Relaxed structures from a DFT study of CH3C(CH)C(CH)CH3 adsorbed on Ru(10-11)

They can include metastable forms and reference structures, such as a clean host or a free molecule. Learned potentials proposed many of the starting structures, and made any amorphous part.

A slab (C6H8Ru56), relaxed in rev-vdW-DF2 with the first 28 atoms held:
70
Lattice="9.7555 0 0 -4.8777 9.4871 0 0 0 25" pbc="T T F"
Ru 3.493 0 6
Ru 8.371 1.355 6
Ru 3.493 2.711 6
Ru -1.385 4.066 6
Ru 3.493 5.421 6
Ru -1.385 6.777 6
Ru 3.493 8.132 6
Ru 0.866 0 6.343
Ru 5.743 1.355 6.343
Ru 0.866 2.711 6.343
Ru 5.744 4.066 6.343
Ru 0.866 5.421 6.343
Ru 5.744 6.777 6.343
Ru 0.866 8.132 6.343
Ru 7.241 0 8.058
Ru 2.363 1.355 8.058
Ru 7.241 2.711 8.058
Ru 2.363 4.066 8.058
Ru -2.515 5.421 8.058
Ru 2.363 6.777 8.058
Ru -2.515 8.132 8.058
Ru 4.614 0 8.401
Ru -0.264 1.355 8.401
Ru 4.614 2.711 8.401
Ru -0.264 4.066 8.401
Ru 4.614 5.421 8.401
Ru -0.264 6.777 8.401
Ru 4.614 8.132 8.401
Ru 1.234 0.007 10.147
Ru 6.12 1.366 10.146
Ru 1.216 5.428 10.149
Ru 1.224 2.709 10.151
Ru 6.091 4.068 10.161
Ru 6.093 6.793 10.158
Ru 1.238 8.132 10.163
Ru 8.35 0.004 10.464
Ru 3.497 1.362 10.496
Ru -1.4 2.732 10.467
Ru 3.475 4.068 10.492
Ru -1.414 5.424 10.481
Ru 3.476 6.771 10.479
Ru -1.381 8.153 10.486
Ru 0.14 1.371 12.124
Ru 0.122 4.06 12.142
Ru 5.003 5.438 12.142
Ru 0.106 6.754 12.133
Ru 5.014 8.13 12.13
Ru 4.994 2.757 12.191
Ru 0.126 9.465 12.19
Ru 2.332 0.003 12.417
Ru 2.321 2.716 12.426
Ru 7.247 4.125 12.424
Ru 2.322 5.413 12.425
Ru -2.536 6.791 12.429
Ru 7.294 1.43 12.545
Ru 2.39 8.059 12.508
C 5.623 1.341 13.736
C 2.972 9.473 13.948
H 4.998 2.206 14.159
C 5.452 0.069 14.402
H 3.958 9.411 14.433
C 1.842 8.821 14.561
H 3.412 0.396 15.036
H -0.87 8.228 15.323
C -0.583 9.29 15.329
H 1.23 7.018 15.606
H 2.982 7.323 15.611
C 1.997 7.806 15.664
H 4.56 0.078 16.366
H 1.903 8.292 16.652

A slab (C6H8Ru56), relaxed in rev-vdW-DF2 with the first 28 atoms held:
70
Lattice="9.7555 0 0 -4.8777 9.4871 0 0 0 25" pbc="T T F"
Ru 3.493 0 6
Ru 8.371 1.355 6
Ru 3.493 2.711 6
Ru -1.385 4.066 6
Ru 3.493 5.421 6
Ru -1.385 6.777 6
Ru 3.493 8.132 6
Ru 0.866 0 6.343
Ru 5.743 1.355 6.343
Ru 0.866 2.711 6.343
Ru 5.744 4.066 6.343
Ru 0.866 5.421 6.343
Ru 5.744 6.777 6.343
Ru 0.866 8.132 6.343
Ru 7.241 0 8.058
Ru 2.363 1.355 8.058
Ru 7.241 2.711 8.058
Ru 2.363 4.066 8.058
Ru -2.515 5.421 8.058
Ru 2.363 6.777 8.058
Ru -2.515 8.132 8.058
Ru 4.614 0 8.401
Ru -0.264 1.355 8.401
Ru 4.614 2.711 8.401
Ru -0.264 4.066 8.401
Ru 4.614 5.421 8.401
Ru -0.264 6.777 8.401
Ru 4.614 8.132 8.401
Ru 1.224 0.01 10.14
Ru 1.223 2.714 10.141
Ru 6.133 1.361 10.173
Ru 6.1 4.079 10.16
Ru 1.214 5.424 10.152
Ru 6.092 6.786 10.151
Ru 1.223 8.132 10.16
Ru -1.394 2.75 10.442
Ru 3.487 9.457 10.444
Ru 3.505 1.36 10.479
Ru 3.491 4.061 10.498
Ru -1.414 5.428 10.489
Ru 3.467 6.779 10.49
Ru -1.387 8.145 10.5
Ru 0.097 1.361 12.131
Ru 0.132 4.068 12.138
Ru 4.986 5.474 12.148
Ru 0.112 6.737 12.143
Ru 5.004 8.143 12.137
Ru 4.98 0.005 12.205
Ru 4.978 2.718 12.207
Ru 2.314 0.013 12.403
Ru 2.314 2.71 12.405
Ru 2.333 5.402 12.422
Ru -2.543 6.806 12.42
Ru 7.25 4.114 12.463
Ru 2.373 8.093 12.47
Ru 7.29 1.36 12.568
C 6.358 0.063 13.842
C 6.36 2.665 13.841
C 5.167 0.631 14.432
C 5.168 2.099 14.433
H 6.752 3.617 14.355
H 1.874 8.596 14.354
H 4.389 3.943 15.232
H -0.503 8.276 15.223
H 3.221 0.142 15.258
H 3.227 2.596 15.268
C 4.291 2.861 15.39
C -0.596 9.358 15.383
H 4.557 0.101 16.43
H 4.568 2.626 16.434

A slab (C6H8Ru56), relaxed in rev-vdW-DF2 with the first 28 atoms held:
70
Lattice="9.7555 0 0 -4.8777 9.4871 0 0 0 25" pbc="T T F"
Ru 3.493 0 6
Ru 8.371 1.355 6
Ru 3.493 2.711 6
Ru -1.385 4.066 6
Ru 3.493 5.421 6
Ru -1.385 6.777 6
Ru 3.493 8.132 6
Ru 0.866 0 6.343
Ru 5.743 1.355 6.343
Ru 0.866 2.711 6.343
Ru 5.744 4.066 6.343
Ru 0.866 5.421 6.343
Ru 5.744 6.777 6.343
Ru 0.866 8.132 6.343
Ru 7.241 0 8.058
Ru 2.363 1.355 8.058
Ru 7.241 2.711 8.058
Ru 2.363 4.066 8.058
Ru -2.515 5.421 8.058
Ru 2.363 6.777 8.058
Ru -2.515 8.132 8.058
Ru 4.614 0 8.401
Ru -0.264 1.355 8.401
Ru 4.614 2.711 8.401
Ru -0.264 4.066 8.401
Ru 4.614 5.421 8.401
Ru -0.264 6.777 8.401
Ru 4.614 8.132 8.401
Ru 1.232 0.011 10.139
Ru 6.091 1.361 10.148
Ru 6.107 4.059 10.136
Ru 1.215 5.429 10.132
Ru 1.211 8.135 10.122
Ru 1.216 2.719 10.153
Ru 6.108 6.786 10.165
Ru 3.466 1.358 10.491
Ru 8.35 2.705 10.492
Ru 3.48 4.09 10.489
Ru -1.407 5.415 10.475
Ru 3.472 6.782 10.467
Ru -1.403 8.153 10.467
Ru 3.481 9.485 10.5
Ru 0.137 1.381 12.147
Ru 4.991 2.68 12.133
Ru 0.144 4.078 12.14
Ru 0.101 6.783 12.138
Ru 0.15 9.48 12.139
Ru 5.001 5.418 12.239
Ru 5.006 8.171 12.206
Ru 2.374 0.054 12.428
Ru 7.215 1.36 12.421
Ru 2.345 2.721 12.422
Ru 7.25 4.021 12.461
Ru 2.327 5.407 12.457
Ru -2.473 6.818 12.521
Ru 2.327 8.14 12.455
C 4.035 6.852 13.505
C 6.299 5.447 13.833
H 2.943 6.89 13.949
H 6.794 4.575 14.386
C 5.029 7.477 14.373
C 6.273 6.707 14.537
H 3.703 8.996 15.134
C 4.648 8.504 15.406
H -4.343 9.29 15.505
H -1.649 6.383 15.626
C -2.57 6.976 15.707
H -2.285 8.037 15.761
H 4.528 8.026 16.396
H -3.072 6.715 16.656

A slab (C6H8Ru56), relaxed in rev-vdW-DF2 with the first 28 atoms held:
70
Lattice="9.7555 0 0 -4.8777 9.4871 0 0 0 25" pbc="T T F"
Ru 3.493 0 6
Ru 8.371 1.355 6
Ru 3.493 2.711 6
Ru -1.385 4.066 6
Ru 3.493 5.421 6
Ru -1.385 6.777 6
Ru 3.493 8.132 6
Ru 0.866 0 6.343
Ru 5.743 1.355 6.343
Ru 0.866 2.711 6.343
Ru 5.744 4.066 6.343
Ru 0.866 5.421 6.343
Ru 5.744 6.777 6.343
Ru 0.866 8.132 6.343
Ru 7.241 0 8.058
Ru 2.363 1.355 8.058
Ru 7.241 2.711 8.058
Ru 2.363 4.066 8.058
Ru -2.515 5.421 8.058
Ru 2.363 6.777 8.058
Ru -2.515 8.132 8.058
Ru 4.614 0 8.401
Ru -0.264 1.355 8.401
Ru 4.614 2.711 8.401
Ru -0.264 4.066 8.401
Ru 4.614 5.421 8.401
Ru -0.264 6.777 8.401
Ru 4.614 8.132 8.401
Ru 1.224 0.008 10.145
Ru 1.217 2.716 10.146
Ru 6.097 6.787 10.144
Ru 6.117 1.374 10.153
Ru 6.088 4.068 10.164
Ru 1.219 5.417 10.16
Ru 1.236 8.137 10.164
Ru 8.347 0.021 10.459
Ru 3.482 1.37 10.501
Ru -1.406 2.736 10.468
Ru 3.477 4.059 10.523
Ru -1.408 5.435 10.482
Ru 3.48 6.745 10.461
Ru -1.375 8.139 10.479
Ru 0.116 1.358 12.136
Ru 0.109 4.034 12.138
Ru 5.006 5.435 12.146
Ru 4.983 8.137 12.126
Ru 5 2.751 12.211
Ru 0.132 6.784 12.17
Ru 0.104 9.476 12.173
Ru 2.313 2.703 12.427
Ru 7.244 4.124 12.424
Ru -2.556 6.789 12.411
Ru -2.566 9.476 12.413
Ru 7.269 1.373 12.471
Ru 2.354 5.391 12.47
Ru 2.409 8.138 12.489
C 5.751 1.163 13.823
C 1.249 6.97 13.872
H 5.194 2.046 14.263
C 0.468 9.355 14.319
H 1.678 6.089 14.437
C 1.512 8.273 14.447
H 3.379 0.492 15.017
H -1.175 8.222 15.149
C -0.726 9.223 15.24
H 3.253 7.65 15.59
C 2.469 8.42 15.613
H 2.949 9.409 15.591
H -0.414 9.361 16.292
H 1.919 8.329 16.568

A slab (C6H8Ru56), relaxed in rev-vdW-DF2 with the first 28 atoms held:
70
Lattice="9.7555 0 0 -4.8777 9.4871 0 0 0 25" pbc="T T F"
Ru 3.493 0 6
Ru 8.371 1.355 6
Ru 3.493 2.711 6
Ru -1.385 4.066 6
Ru 3.493 5.421 6
Ru -1.385 6.777 6
Ru 3.493 8.132 6
Ru 0.866 0 6.343
Ru 5.743 1.355 6.343
Ru 0.866 2.711 6.343
Ru 5.744 4.066 6.343
Ru 0.866 5.421 6.343
Ru 5.744 6.777 6.343
Ru 0.866 8.132 6.343
Ru 7.241 0 8.058
Ru 2.363 1.355 8.058
Ru 7.241 2.711 8.058
Ru 2.363 4.066 8.058
Ru -2.515 5.421 8.058
Ru 2.363 6.777 8.058
Ru -2.515 8.132 8.058
Ru 4.614 0 8.401
Ru -0.264 1.355 8.401
Ru 4.614 2.711 8.401
Ru -0.264 4.066 8.401
Ru 4.614 5.421 8.401
Ru -0.264 6.777 8.401
Ru 4.614 8.132 8.401
Ru 1.22 0.002 10.125
Ru 1.213 2.713 10.146
Ru 6.118 4.08 10.114
Ru 1.24 8.127 10.149
Ru 6.112 1.372 10.176
Ru 1.224 5.427 10.155
Ru 6.108 6.785 10.151
Ru 3.469 1.358 10.471
Ru 8.352 2.718 10.475
Ru 3.483 4.049 10.498
Ru -1.4 5.427 10.488
Ru 3.485 6.76 10.472
Ru -1.378 8.149 10.492
Ru 3.467 9.474 10.476
Ru 0.129 1.357 12.133
Ru 0.132 4.059 12.148
Ru 5.003 5.443 12.142
Ru 0.152 6.769 12.143
Ru 5.034 8.121 12.127
Ru 4.995 0.007 12.181
Ru 4.986 2.715 12.21
Ru 7.203 4.082 12.406
Ru 2.345 5.424 12.434
Ru -2.522 6.768 12.427
Ru -2.567 9.475 12.426
Ru 7.296 1.385 12.52
Ru 2.341 2.719 12.464
Ru 2.375 8.076 12.518
C 4.232 1.434 13.625
H 3.158 1.452 14.038
C 2.659 9.378 14.068
C 5.095 0.489 14.301
C 6.545 0.835 14.494
H 3.613 9.346 14.616
H -1.397 8.747 15.086
H 0.234 8.058 15.294
C -0.346 8.993 15.305
H 6.259 2.749 15.46
C 6.844 1.826 15.602
H 7.91 2.089 15.629
H -0.288 9.416 16.325
H 6.566 1.4 16.583
